Relaxed surfaces of Bi5S7 (C2/m)

Miller indices refer to the conventional cell with roughly a = 13.4 Å, b = 4.1 Å, c = 12.1 Å, beta = 105.4°. A slab's termination, or an adsorbate's site, needn't be the most stable one. Unless it was free, the lattice is the bulk crystal's, which may come from another functional.

A (31-1) slab (20 Bi and 28 S atoms), relaxed in r2SCAN+rVV10 with the first 22 atoms held:
48
Lattice="9.0225 0 0 3.858 11.4065 0 0 0 25.5954" pbc="T T F"
Bi 8.727 2.39 10.572
S 6.124 4.434 10.811
S 6.145 0.898 11.081
Bi 3.46 5.368 11.071
Bi 3.332 0.424 11.3
S 9.772 6.128 11.3
Bi 7.063 6.887 11.529
S 4.377 11.357 11.518
S 4.398 7.821 11.789
Bi 10.817 9.865 12.028
S 8.143 9.443 12.374
S 8.556 3.024 13.221
Bi 5.882 2.603 13.568
S 3.279 4.646 13.807
S 3.3 1.111 14.077
Bi 9.637 5.58 14.066
Bi 0.487 0.636 14.296
S 6.927 6.34 14.296
S 6.697 0.162 14.514
Bi 4.218 7.1 14.525
S 10.576 8.033 14.784
Bi 7.972 10.077 15.023
S 5.321 2.604 7.461
Bi 2.793 2.69 7.915
S 8.757 0.881 8.136
S 8.725 4.254 8.108
Bi 6.221 5.053 8.246
Bi 6.165 0.055 8.308
S 3.233 5.467 8.271
S 7.045 11.356 8.588
Bi 9.735 6.616 8.7
Bi 4.631 10.013 8.875
S 7.117 7.644 9.023
S 11.007 9.192 9.428
S 2.379 2.853 10.507
S 5.298 9.614 15.089
S 5.693 3.275 16.167
S 9.583 4.824 16.572
Bi 3.046 2.454 16.72
Bi 6.964 5.851 16.895
S 0.632 1.111 17.008
Bi 6.677 1.006 17.287
S 4.444 7 17.325
Bi 10.478 7.415 17.35
S 4.084 0.18 17.459
S 7.974 8.213 17.487
Bi 4.884 9.777 17.68
S 11.379 9.864 18.134

A (510) slab (25 Bi and 35 S atoms), relaxed in r2SCAN+rVV10 with the first 23 atoms held:
60
Lattice="11.8181 0 0 1.7707 12.113 0 0 0 25.1063" pbc="T T F"
S 9.097 3.22 10.972
S 11.771 0.737 11.071
S 8.444 10.343 11.209
Bi 7.103 7.848 11.328
Bi 9.059 0.527 11.416
S 5.909 5.298 11.537
Bi 4.716 2.748 11.747
Bi 2.759 10.069 11.659
S 3.374 0.253 11.865
S 11.866 9.859 12.004
S 2.721 7.376 12.102
Bi 11.818 7.064 12.614
S 9.097 6.752 13.126
S 11.771 4.27 13.224
S 6.673 1.762 13.363
Bi 7.103 11.38 13.481
Bi 9.059 4.059 13.569
S 5.909 8.83 13.691
Bi 0.988 1.488 13.812
Bi 4.716 6.28 13.9
S 3.374 3.785 14.019
S 10.095 1.278 14.157
S 2.721 10.908 14.256
S 7.914 10.293 7.413
Bi 6.533 8.189 7.481
S 11.806 2.862 7.752
S 4.872 5.425 7.77
S 2.643 0.289 7.97
Bi 3.378 2.9 7.957
Bi 11.856 0.319 8.398
S 8.257 6.935 8.935
S 10.741 11.984 8.891
S 1.734 9.396 8.957
S 5.59 1.992 9.062
Bi 6.894 4.558 9.082
Bi 2.656 6.72 9.429
Bi 6.547 11.395 9.409
Bi 10.982 9.437 9.509
S 5.171 8.895 9.637
S 11.818 6.356 9.798
Bi 11.731 3.685 10.184
S 2.657 3.979 10.205
S 9.158 10.138 15.007
Bi 11.913 10.467 15.026
S 6.719 5.099 15.431
S 11.851 7.779 15.378
Bi 0.773 4.741 15.691
Bi 5.253 2.798 15.837
Bi 9.172 7.429 15.816
Bi 4.987 9.452 16.18
S 6.18 12.039 16.165
S 1.087 2.203 16.341
S 10.054 4.747 16.273
S 3.684 6.918 16.424
Bi 9.966 1.695 16.842
S 7.365 1.731 17.24
Bi 8.389 11.161 17.258
S 7 8.655 17.504
S 11.834 11.275 17.468
Bi 5.37 5.42 17.635

A (31-2) slab (40 Bi and 56 S atoms), relaxed in r2SCAN+rVV10 with the first 30 atoms held:
96
Lattice="12.0413 0 0 -1.5178 17.981 0 0 0 25.8511" pbc="T T F"
S 1.35 0.146 11.4
S 0.591 9.137 11.4
Bi 0.711 2.915 11.73
Bi -0.048 11.906 11.73
S 0.071 5.684 12.06
S -0.688 14.675 12.06
S 3.377 6.952 12.941
Bi 10.582 8.147 12.926
S 2.619 15.943 12.941
Bi 9.823 17.137 12.926
S 5.404 3.365 13.103
Bi 6.145 6.101 13.122
S 4.645 12.355 13.103
Bi 5.386 15.092 13.122
Bi 8.028 2.644 13.186
S 8.769 5.381 13.204
S 6.707 8.868 13.154
Bi 7.269 11.635 13.186
S 8.011 14.371 13.204
S 5.948 17.859 13.154
Bi 3.591 0.599 13.382
S 10.796 1.794 13.366
Bi 2.832 9.59 13.382
S 10.037 10.784 13.366
S 2.061 3.062 14.248
S 1.302 12.052 14.248
Bi 1.421 5.831 14.578
Bi 0.662 14.821 14.578
S 0.781 8.599 14.908
S 0.023 17.59 14.908
Bi 8.246 2.777 7.293
S 8.967 5.318 7.282
S 1.424 10.202 7.328
S 8.074 14.151 7.28
S 2.119 1.244 7.37
S 5.747 3.255 7.375
Bi 6.162 6.204 7.507
S 4.263 12.395 7.498
Bi 5.561 14.92 7.519
Bi 4.699 0.28 7.575
S 6.883 8.805 7.607
Bi 3.979 9.356 7.556
S 6.062 17.737 7.567
S 3.498 6.789 7.748
Bi 1.661 12.766 7.813
S 2.699 15.752 7.835
Bi 1.545 3.72 7.908
S 0.085 6.464 8.487
S -0.722 15.351 8.486
Bi 11.234 9.323 8.698
Bi -1.466 17.917 8.799
S 11.449 2.945 9.145
S 10.91 11.93 9.276
Bi 9.143 14.218 9.554
Bi 10.038 5.452 9.663
S 8.235 2.549 10.004
S 6.488 5.946 10.048
S 4.81 0.596 10.143
S 4.018 9.577 10.145
S 5.712 14.934 10.086
Bi 6.066 17.813 10.149
Bi 5.625 3.279 10.226
S 2.804 4.108 10.156
Bi 6.827 8.86 10.192
Bi 4.813 12.253 10.314
Bi 1.991 6.77 10.401
S 9.436 8.096 10.419
S 2.104 13.092 10.371
Bi 1.235 15.724 10.447
S 8.643 16.946 10.428
S 7.461 11.499 10.475
S 6.092 6.09 15.735
S 4.053 9.749 15.71
S 5.265 15.172 15.698
S 4.81 0.589 15.809
Bi 8.748 5.557 15.831
S 9.395 8.092 15.773
Bi 6.85 8.99 15.78
Bi 8.092 14.445 15.819
S 8.708 16.999 15.776
Bi 6.137 17.695 15.761
S 7.676 2.735 15.885
Bi 10.713 11.178 15.9
Bi 0.382 2.014 15.953
Bi 5.131 3.313 16.103
S 7.88 11.424 16.095
S 10.634 13.739 16.131
S 11.498 4.652 16.334
Bi 2.767 12.405 16.447
S 2.959 5.953 16.855
S 1.915 14.817 16.9
Bi 1.937 8.617 17.313
Bi 1.557 17.803 17.538
S 2.193 2.259 17.78
S 1.003 11.17 17.824
Bi 0.848 5.7 18.261

A (310) slab (20 Bi and 28 S atoms), relaxed in r2SCAN+rVV10 with the first 16 atoms held:
48
Lattice="9.0225 0 0 -2.3193 11.5883 0 0 0 26.1107" pbc="T T F"
S 4.811 8.435 11.02
S -0.053 3.431 11.164
Bi 6.305 4.265 11.656
S 3.595 4.94 12.074
Bi 0.885 5.615 12.491
S 7.243 6.449 12.983
S 2.379 1.445 13.127
Bi 8.727 0.949 13.353
Bi 1.013 10.449 13.548
S 3.826 10.964 13.459
S -1.8 9.935 13.636
Bi 4.64 8.362 13.743
S 1.966 7.865 13.969
S 6.124 2.861 14.112
Bi 3.46 3.696 14.604
S 0.75 4.371 15.022
S 2.705 0.529 7.535
S 8.191 2.36 7.505
Bi 6.628 11.161 7.51
Bi 5.688 2.86 7.843
S 4.009 10.542 7.791
Bi 1.057 9.638 7.864
S -1.384 8.724 8.059
S 2.658 3.83 8.464
Bi 0.101 4.569 8.766
S 6.246 5.173 8.843
Bi 3.542 6.12 9.539
Bi 2.593 1.404 10.091
S 1.047 6.923 10.091
S 5.268 1.946 10.23
S -2.243 11.42 10.215
Bi 3.943 10.9 10.311
S 1.181 10.328 10.488
Bi -1.52 8.904 10.883
Bi 7.097 5.08 15.592
Bi 6.045 0.198 16.009
S 8.651 0.952 15.959
S 4.434 5.932 15.974
S 0.938 10.551 16.217
Bi -1.776 9.913 16.531
Bi 1.63 7.818 16.64
S 4.442 9.366 16.557
S -0.903 7.384 16.902
S 3.453 2.51 17.151
Bi 0.639 3.34 17.538
S 7.045 3.759 17.841
Bi 4.173 4.669 18.257
S 1.699 5.565 18.51

A (310) slab (40 Bi and 56 S atoms), relaxed in r2SCAN+rVV10 with the first 32 atoms held:
96
Lattice="11.8181 0 0 3.5413 17.694 0 0 0 26.2545" pbc="T T F"
S 10.868 5.518 11.164
S 12.639 14.365 11.164
S 5.145 2.423 11.307
S 6.916 11.27 11.307
Bi 6.486 4.872 11.8
Bi 8.257 13.719 11.8
S 7.68 7.396 12.217
S 9.45 16.243 12.217
Bi 7.103 1.074 12.635
Bi 8.873 9.921 12.635
S 8.444 3.523 13.127
S 10.214 12.37 13.127
S 2.721 0.427 13.271
S 4.491 9.274 13.271
Bi 2.759 3.147 13.497
Bi 4.529 11.994 13.497
S 1.723 5.988 13.603
S 3.494 14.835 13.603
Bi 0 0 13.692
Bi 1.771 8.847 13.692
S 11.866 2.859 13.78
S 13.636 11.706 13.78
Bi 10.83 5.7 13.887
Bi 12.601 14.547 13.887
S 10.868 8.42 14.112
S 12.639 17.267 14.112
S 5.145 5.324 14.256
S 6.916 14.171 14.256
Bi 6.486 7.773 14.748
Bi 8.257 16.62 14.748
S 5.909 1.451 15.166
S 7.68 10.298 15.166
S 9.645 9.302 6.793
Bi 12.347 9.291 7.269
S 4.396 3.652 7.555
S 6.036 12.328 7.556
S 1.817 0.321 7.728
Bi 4.128 6.265 7.72
Bi 3.284 12.002 7.758
Bi 1.705 3.224 7.877
S 1.558 5.99 7.903
S 3.399 9.23 7.89
S 10.688 2.78 8.005
S 3.248 14.827 7.962
Bi 6.887 14.737 8.071
Bi 11.116 0.127 8.176
S 12.34 11.697 8.24
S 8.534 17.425 8.642
S 6.811 8.521 8.744
Bi 7.983 10.784 8.699
Bi 10.193 7.854 8.848
Bi 6.338 2.176 8.944
S 9.099 13.716 8.985
S 7.939 4.384 9.594
Bi 10.478 16.013 9.724
S 8.352 0.689 10.128
Bi 4.712 9.095 10.237
Bi 2.713 0.32 10.35
S 4.486 6.39 10.265
S 10.187 9.946 10.349
S 1.681 3.073 10.44
S 3.47 11.94 10.398
Bi 10.048 3.065 10.549
Bi 3.401 14.78 10.507
S 6.181 15.246 10.505
S 15.248 17.64 10.711
Bi 1.639 5.996 10.832
Bi 12.617 11.524 10.9
S 13.41 8.767 11.027
Bi 7.247 3.751 15.723
Bi 8.936 12.886 15.706
S 10.244 15.308 16.023
S 2.868 2.954 16.077
S 8.456 6.373 16.087
S 4.493 12.051 16.112
Bi 4.217 14.729 16.183
S 3.577 17.632 16.387
Bi 11.92 3.101 16.462
Bi 3.798 5.477 16.539
S 11.874 5.622 16.524
Bi 13.509 11.506 16.589
Bi 10.926 8.666 16.75
S 1.776 8.869 16.671
S 13.526 14.556 16.694
Bi 12.768 17.475 16.694
S 9.204 2.44 17.012
S 10.909 11.259 16.986
S 7.177 16.831 17.339
S 5.231 7.888 17.363
Bi 6.732 10.669 17.613
S 5.66 4.346 17.911
Bi 5.018 1.235 18.033
S 7.677 13.007 18.005
Bi 7.333 6.865 18.378
Bi 9.301 16.133 18.592
S 8.569 9.145 18.719

A (31-3) slab (25 Bi and 35 S atoms), relaxed in r2SCAN+rVV10 with the first 20 atoms held:
60
Lattice="9.0225 0 0 -1.8323 13.2613 0 0 0 26.8445" pbc="T T F"
S 6.124 6.442 11.175
S 3.365 1.218 11.255
S 2.379 4.73 11.385
Bi -0.295 4.51 11.885
Bi 0.782 0.117 12.383
S 5.298 13.159 12.883
S 6.145 3.41 13.013
S 1.553 11.447 13.093
Bi 4.218 10.497 13.283
Bi 3.332 3.085 13.422
S 6.927 9.716 13.422
Bi 0.614 8.934 13.561
S 0.519 2.761 13.831
S 3.279 7.984 13.751
S -0.466 6.272 13.962
Bi 5.882 6.053 14.461
Bi 6.959 1.66 14.96
S 4.285 1.441 15.459
S 3.3 4.952 15.59
S -1.292 12.99 15.67
S 1.806 10.192 7.464
S 2.574 0.394 7.818
Bi 4.261 9.398 7.785
S 7.175 8.454 8.034
Bi 7.173 12.787 8.11
S 3.547 6.946 8.212
Bi 0.647 7.481 8.176
Bi 6.27 5.743 8.652
S 4.322 12.923 8.706
S 5.195 3.245 8.802
S -0.209 5.035 8.851
Bi 2.605 2.717 9.281
Bi 1.926 11.93 9.393
S -1.065 11.669 10.256
S -0.025 1.884 10.509
S 4.365 9.869 10.455
Bi 6.264 1.489 10.631
S 0.776 8.254 10.718
Bi 7.06 9.064 10.672
Bi 3.383 7.305 11.071
Bi 1.449 12.127 15.774
S 4.055 11.177 16.126
Bi 0.4 4.682 16.214
Bi 6.794 10.368 16.172
S 6.689 4.287 16.336
S 0.467 9.562 16.389
S 5.897 7.763 16.588
Bi 2.906 7.501 17.451
Bi 4.059 3.454 17.563
S 6.873 1.136 17.994
S 1.47 2.925 18.043
S 0.51 6.509 18.138
Bi 0.394 0.428 18.192
S 1.285 12.485 18.633
Bi 6.681 6.645 18.735
Bi 4.185 11.95 18.669
S 6.68 10.977 18.81
S 4.09 5.777 19.027
Bi 0.571 10.034 19.059
S 3.026 9.24 19.381

A (51-3) slab (25 Bi and 35 S atoms), relaxed in r2SCAN+rVV10 with the first 24 atoms held:
60
Lattice="12.2417 0 0 0.0475 12.0412 0 0 0 24.8633" pbc="T T F"
S 8.008 5.42 10.552
Bi 8.7 8.042 10.801
S 2.48 0.82 11.09
S 9.497 10.807 11.174
Bi 5.252 1.449 11.413
S 11.396 7.469 11.413
Bi 12.167 11.341 11.359
Bi 10.626 3.597 11.467
S 8.024 2.078 11.736
S 1.054 4.132 11.652
Bi 1.851 6.896 12.025
S 2.543 9.518 12.273
S 4.514 6.145 12.644
Bi 5.205 8.767 12.892
S 11.226 1.544 13.181
S 6.002 11.531 13.265
Bi 8.624 0.025 13.45
Bi 1.757 2.173 13.504
S 7.901 8.194 13.504
Bi 7.131 4.322 13.558
S 9.801 4.857 13.743
S 4.529 2.802 13.828
Bi 10.598 7.621 14.117
S 11.289 10.243 14.365
S 5.879 5.642 7.29
S 2.61 1.133 7.383
Bi 11.354 11.947 7.407
Bi 5.417 2.701 7.61
S 8.055 2.718 7.65
Bi 8.54 5.347 8.013
S 9.404 8.141 8.273
S 11.289 4.74 8.669
Bi 11.888 7.247 8.831
S 5.814 0.306 8.897
S 0.464 10.329 8.887
Bi 3.253 11.339 8.995
Bi 8.725 0.511 9.171
Bi 1.622 2.906 9.234
S 2.558 7.012 9.456
S 11.445 1.393 9.615
Bi 5.122 6.292 9.694
S 4.326 3.568 9.823
S 6.05 8.848 10.324
S 0.952 6.987 14.841
Bi 1.86 9.404 14.861
S 7.751 2.28 15.17
Bi 4.027 5.756 15.277
S 2.563 0.282 15.543
S 0.953 3.693 15.602
Bi 5.283 1.201 15.716
Bi 10.507 2.9 15.702
S 4.225 8.352 15.698
S 6.521 5.516 15.87
Bi 7.451 8.24 16.074
S 8.157 10.915 16.285
S 9.813 7.422 16.627
Bi 10.581 10.525 16.879
S 11.231 0.894 17.303
Bi 1.898 2.003 17.33
S 4.262 3.045 17.326

A (20-1) slab (20 Bi and 28 S atoms), relaxed in r2SCAN+rVV10:
48
Lattice="8.2737 0 0 2.0684 11.8623 0 0 0 27.0247" pbc="T T F"
Bi 2.348 11.702 7.563
Bi 8.858 5.004 8.115
S 4.033 7.421 8.118
S 8.488 7.496 8.066
Bi 3.671 4.916 8.227
S 8.553 10.766 8.731
S 4.182 1.809 9.017
S 8.543 1.918 8.978
S 4.142 10.669 9.065
Bi 6.275 7.821 9.735
Bi 2.123 8.755 10.027
S 2.047 4.756 10.272
S 6.276 5.262 10.279
Bi 6.116 0.807 10.528
Bi 2.345 0.996 10.568
S 6.428 10.965 11.592
S 8.406 7.89 11.681
S 4.135 7.975 11.749
S 1.966 10.927 11.91
Bi 4.157 5.377 12.336
Bi 8.186 5.224 12.351
S 4.171 2.505 12.929
S 8.185 2.524 12.86
Bi 8.293 9.957 13.399
Bi 4.117 10.063 13.626
S 6.171 5.652 14.095
S 2.157 5.633 14.165
Bi 6.185 2.78 14.689
Bi 2.157 2.933 14.674
S 2.171 9.093 15.115
S 6.207 0.182 15.276
S 1.936 0.268 15.343
S 5.982 9.055 15.433
Bi 7.997 7.162 16.457
Bi 4.226 7.351 16.497
S 4.066 2.896 16.746
S 8.295 3.401 16.753
Bi 2.014 11.265 16.998
Bi 4.067 0.337 17.29
S 1.8 6.239 18.047
S 6.16 6.348 18.007
S 8.268 9.351 17.959
S 3.857 9.254 18.294
Bi 6.671 3.242 18.798
S 6.309 0.736 18.907
Bi 1.484 3.154 18.91
S 1.855 0.662 18.959
Bi 1.789 8.318 19.461

A (21-1) slab (35 Bi and 49 S atoms), relaxed in r2SCAN+rVV10 with the first 30 atoms held:
84
Lattice="12.5212 0 0 6.076 14.2525 0 0 0 26.9748" pbc="T T F"
S 15.108 13.855 11.392
Bi 6.021 6.228 11.572
Bi 2.734 3.638 11.76
S 8.994 3.638 11.76
Bi 11.968 1.047 11.947
S 8.956 7.673 12.127
Bi 10.804 5.696 12.437
S 9.023 11.785 12.413
S 3.462 6.288 12.553
S 5.727 9.023 12.694
S 12.687 3.526 12.835
Bi 10.906 9.615 12.81
S 12.753 7.638 13.12
Bi 3.666 0.012 13.3
Bi 6.455 11.673 13.487
S 12.716 11.673 13.487
Bi 15.689 9.083 13.675
S 6.602 1.456 13.855
S 6.668 5.568 14.14
Bi 14.525 13.732 14.164
S 1.107 0.071 14.281
S 3.372 2.806 14.422
Bi 8.551 3.398 14.538
S 16.408 11.561 14.562
S 10.399 1.422 14.847
Bi 7.387 8.047 15.027
Bi 4.1 5.456 15.215
S 10.361 5.456 15.215
Bi 13.334 2.866 15.402
S 10.323 9.491 15.582
S 3.865 1.938 7.581
S 6.845 13.461 7.657
Bi 5.911 0.056 7.819
S 13.827 12.185 8.085
Bi 1.088 1.642 8.345
S 7.62 1.822 8.307
Bi 4.547 4.265 8.367
S 7.523 9.957 8.846
Bi 16.169 13.059 8.901
S 7.598 5.984 9.043
Bi 9.51 4.112 9.153
S 2.123 4.668 9.239
S 4.502 7.384 9.301
S 11.235 1.837 9.548
Bi 9.303 7.96 9.516
Bi 8.189 12.308 9.666
S 11.308 5.895 9.777
Bi 4.879 10.143 9.869
Bi 14.58 7.327 10.102
S 11.41 9.821 10.191
S 11.3 13.928 10.314
Bi 13.069 11.809 10.664
S 1.932 1.077 10.814
S 5.333 3.696 10.789
S 5.841 12.586 10.945
Bi 7.24 1.557 11.04
S 15.067 9.858 11.239
S 10.364 13.489 15.736
Bi 12.116 7.537 15.935
S 7.069 10.76 16.03
S 14.022 5.398 16.186
S 4.901 8.018 16.161
Bi 12.362 11.537 16.311
S 14.131 9.418 16.66
S 14.021 13.526 16.784
Bi 4.775 1.767 16.873
Bi 8.031 13.204 17.106
S 8.047 3.199 17.198
Bi 4.721 11.038 17.308
S 8.12 7.257 17.427
Bi 10.052 1.134 17.459
S 2.332 1.71 17.674
S 4.711 4.426 17.736
Bi 9.845 4.982 17.822
S 11.757 3.11 17.932
Bi 9.262 10.287 18.074
S 17.908 13.39 18.129
Bi 2.286 4.829 18.607
Bi 5.746 7.452 18.63
S 11.735 7.272 18.667
S 11.604 11.162 18.89
Bi 13.445 9.038 19.156
S 6.065 9.886 19.318
S 15.49 7.157 19.393

A (112) slab (40 Bi and 56 S atoms), relaxed in r2SCAN+rVV10 with the first 38 atoms held:
96
Lattice="6.8686 0 0 -1.11 28.8315 0 0 0 26.9825" pbc="T T F"
Bi 2.964 13.477 11.42
Bi 2.409 27.893 11.42
S -0.006 4.605 11.575
S -0.561 19.02 11.575
S 3.667 6.469 11.747
S 3.112 20.885 11.747
S 0.345 8.419 11.934
S -0.21 22.835 11.934
S 3.892 10.369 12.122
S 3.337 24.785 12.122
S 0.697 12.233 12.294
S 0.142 26.649 12.294
Bi 4.595 3.361 12.448
Bi 4.04 17.777 12.448
S 2.449 1.243 12.69
S 1.894 15.658 12.69
Bi 0 0 13.491
Bi 1.413 6.295 13.457
Bi 4.9 8.121 13.525
Bi -0.555 14.416 13.491
Bi 0.858 20.71 13.457
Bi 4.345 22.537 13.525
S 3.865 13.173 14.293
S 3.31 27.589 14.293
Bi 1.718 11.055 14.534
Bi 1.163 25.47 14.534
S 5.617 2.182 14.688
S 5.062 16.598 14.688
S 2.421 4.047 14.86
S 1.866 18.462 14.86
S 5.968 5.997 15.048
S 5.413 20.412 15.048
S 2.646 7.947 15.236
S 2.091 22.363 15.236
S 6.32 9.811 15.408
S 5.765 24.227 15.408
Bi 3.35 0.939 15.562
Bi 2.795 15.355 15.562
Bi 2.371 3.955 7.226
Bi 3.135 25.435 7.647
Bi 0.362 12.964 7.787
S 0.082 3.226 7.968
S -0.624 17.968 8.048
Bi 4.062 16.414 8.125
Bi 4.111 1.509 8.179
S 1.58 6.832 8.508
S 1.051 20.998 8.527
S 4.267 23.324 8.628
S 4.939 8.822 8.671
S 1.431 10.891 8.727
S 0.907 25.044 8.715
S 5.054 12.761 9.064
S 1.859 14.602 9.131
S 2.215 0.061 9.185
S 4.289 27.092 9.209
Bi 5.684 20.26 9.31
S 3.587 3.677 9.512
Bi 6.307 6.703 9.82
S 3.007 18.057 9.796
Bi 2.776 8.609 10.148
Bi 1.934 22.889 10.147
Bi 0.607 16.86 10.221
Bi 1.029 2.343 10.305
Bi 6.047 10.646 10.328
Bi 5.464 25.02 10.559
S 5.582 1.201 11.152
S 5.066 15.522 11.316
S 0.137 27.726 15.666
S 0.731 13.214 15.83
Bi -0.26 18.227 16.423
Bi 0.266 3.77 16.654
Bi 5.284 12.072 16.678
Bi 3.538 5.806 16.834
Bi 3.27 20.359 16.836
Bi 4.597 26.387 16.762
Bi 0.007 7.713 17.162
S 2.196 25.191 17.187
S 2.727 10.739 17.47
Bi -0.48 22.987 17.672
S 4.099 14.355 17.797
S 0.915 16.155 17.773
S 1.26 1.655 17.918
S 3.344 28.645 17.852
S 4.883 3.525 18.255
S 1.375 5.594 18.312
S 4.297 18.203 18.267
S 0.937 19.923 18.354
S 4.733 7.584 18.474
S 4.152 22.249 18.455
Bi 2.202 12.907 18.803
S 5.828 25.279 18.935
Bi 1.142 26.834 18.857
S 6.232 11.189 19.015
Bi 5.952 1.452 19.195
Bi 2.068 17.812 19.335
Bi 3.942 10.461 19.757

A (312) slab (25 Bi and 35 S atoms), relaxed in r2SCAN+rVV10 with the first 24 atoms held:
60
Lattice="9.0225 0 0 3.371 14.027 0 0 0 27.5867" pbc="T T F"
S 5.953 9.648 11.589
S 7.169 13.262 12.102
Bi 9.843 13.807 12.106
Bi 3.244 10.085 12.251
S 8.482 6.905 12.564
S 9.055 1.252 12.671
Bi 2.845 1.756 12.807
S 5.658 2.26 12.943
S 9.602 10.635 13.049
Bi 5.818 7.455 13.362
Bi 8.24 3.732 13.507
S 1.892 4.278 13.511
S 3.108 7.892 14.025
S 4.324 11.506 14.538
Bi 6.998 12.051 14.542
Bi 9.421 8.328 14.687
S 5.637 5.148 15
S 9.581 13.523 15.107
Bi 0 0 15.243
S 2.813 0.504 15.379
S 6.757 8.879 15.485
Bi 2.973 5.699 15.798
Bi 5.395 1.976 15.943
S 8.069 2.521 15.947
Bi 2.255 3.74 6.542
S 9.126 2.464 7.169
Bi 8.36 5.132 7.598
S 5.608 4.616 7.705
S 5.004 10.186 7.925
S 2.024 5.749 8.133
Bi 2.599 10.798 8.572
Bi 5.135 7.044 8.702
S 7.643 7.531 8.681
S 8.616 11.274 9.22
S 6.571 0.859 9.566
Bi 9.122 1.601 9.678
Bi 6.17 11.67 9.814
S 2.915 2.841 10.148
S 2.304 8.673 10.079
Bi 5.626 3.365 10.186
S 8.486 4.043 10.35
S 3.216 12.306 10.568
Bi 2.099 5.268 10.812
Bi 8.659 9.154 10.832
S 4.768 5.944 11.076
S 9.265 5.873 16.362
S 10.477 9.865 16.891
Bi 3.937 10.444 16.91
Bi 6.562 6.468 17.14
S 7.035 11.704 17.318
S 3.076 3.488 17.419
S 3.438 12.851 17.798
Bi 9.672 12.299 17.873
S 4.007 7.073 17.993
Bi 9.197 4.025 18.277
S 5.584 0.924 18.365
S 6.723 4.526 18.86
Bi 6.842 13.634 19.003
Bi 3.653 4.936 19.466
S 10.283 5.463 20.127

A (110) slab (30 Bi and 42 S atoms), relaxed in r2SCAN+rVV10 with the first 30 atoms held:
72
Lattice="11.8181 0 0 3.5413 13.2729 0 0 0 26.2524" pbc="T T F"
S 2.721 1.859 10.974
S 4.491 8.496 10.974
Bi 11.818 1.289 11.161
Bi 13.589 7.926 11.161
S 9.097 0.72 11.348
S 10.868 7.356 11.348
Bi 6.486 6.494 11.63
Bi 8.257 13.131 11.63
S 8.444 4.696 12.22
S 10.214 11.332 12.22
Bi 2.759 4.195 12.384
Bi 4.529 10.832 12.384
S 11.866 3.811 12.51
S 13.636 10.448 12.51
S 5.909 1.934 13.126
S 7.68 8.57 13.126
S 11.771 0.057 13.742
S 13.541 6.693 13.742
Bi 10.83 6.309 13.868
Bi 12.601 12.946 13.868
S 5.145 5.809 14.032
S 6.916 12.445 14.032
Bi 7.103 4.01 14.622
Bi 8.873 10.647 14.622
S 2.721 3.149 14.905
S 4.491 9.785 14.905
Bi 11.818 2.579 15.092
Bi 13.589 9.215 15.092
S 9.097 2.009 15.279
S 10.868 8.645 15.279
S 13.563 12.245 7.113
Bi 8.382 5.915 7.418
S 10.846 6.359 7.574
Bi 4.18 11.874 7.739
Bi 8.487 11.969 8.015
S 10.269 10.183 8.324
Bi 4.068 8.756 8.411
S 8.612 3.663 8.546
S 11.899 2.492 8.579
Bi 2.601 2.902 8.665
S 13.367 9.061 8.705
S 7.421 7.537 9.182
S 6.247 0.432 9.288
Bi 12.473 11.627 9.395
Bi 11.082 4.905 9.707
S 1.936 5.399 9.831
S 6.947 11.225 9.941
S 3.425 12.04 10.123
S 5.109 4.562 10.357
Bi 7.163 2.911 10.704
Bi 9.024 9.271 10.728
Bi 4.565 1.234 15.524
Bi 6.426 7.594 15.548
S 8.48 5.943 15.895
S 13.705 11.737 16.129
S 10.183 12.552 16.311
S 11.653 5.106 16.422
Bi 2.506 5.599 16.545
Bi 4.657 12.151 16.857
S 7.342 10.073 16.964
S 6.168 2.967 17.07
S 12.039 1.444 17.547
Bi 10.988 7.603 17.587
S 4.976 6.841 17.706
S 13.508 8.013 17.673
Bi 9.521 1.748 17.841
S 3.32 0.322 17.929
Bi 8.643 11.808 18.237
Bi 12.95 11.903 18.513
S 2.743 4.146 18.679
Bi 5.207 4.59 18.834
S 3.567 11.533 19.14
